Relaxed crystal structures

Pb2YSbO6 (Fm-3m), relaxed in r2SCAN:
{"group": "Fm-3m", "cell": {"a": 8.333}, "sites": [["Pb", "8c", 0.25, 0.25, 0.25], ["Y", "4a", 0, 0, 0], ["Sb", "4b", 0.5, 0.5, 0.5], ["O", "24e", 0.2637, 0, 0]]}

Pb2YTaO6 (Fm-3m), relaxed in r2SCAN:
{"group": "Fm-3m", "cell": {"a": 8.368}, "sites": [["Pb", "8c", 0.25, 0.25, 0.25], ["Y", "4a", 0, 0, 0], ["Ta", "4b", 0.5, 0.5, 0.5], ["O", "24e", 0.2636, 0, 0]]}

YSn2TaO6 (Fm-3m), relaxed in r2SCAN:
{"group": "Fm-3m", "cell": {"a": 8.345}, "sites": [["Sn", "8c", 0.25, 0.25, 0.25], ["Y", "4a", 0, 0, 0], ["Ta", "4b", 0.5, 0.5, 0.5], ["O", "24e", 0.2634, 0, 0]]}

Ba2YAuO6 (Fm-3m), relaxed in r2SCAN:
{"group": "Fm-3m", "cell": {"a": 8.388}, "sites": [["Ba", "8c", 0.25, 0.25, 0.25], ["Y", "4a", 0, 0, 0], ["Au", "4b", 0.5, 0.5, 0.5], ["O", "24e", 0.2622, 0, 0]]}

Sr2YPaO6 (Fm-3m), relaxed in r2SCAN:
{"group": "Fm-3m", "cell": {"a": 8.708}, "sites": [["Sr", "8c", 0.25, 0.25, 0.25], ["Y", "4a", 0, 0, 0], ["Pa", "4b", 0.5, 0.5, 0.5], ["O", "24e", 0.2529, 0, 0]]}

Ba2YPaO6 (R-3), relaxed in r2SCAN:
{"group": "R-3", "cell": {"a": 6.211, "c": 15.039}, "sites": [["Ba", "6c", 0, 0, 0.2499], ["Y", "3a", 0, 0, 0], ["Pa", "3b", 0, 0, 0.5], ["O", "18f", 0.0066, 0.4391, 0.2486]]}
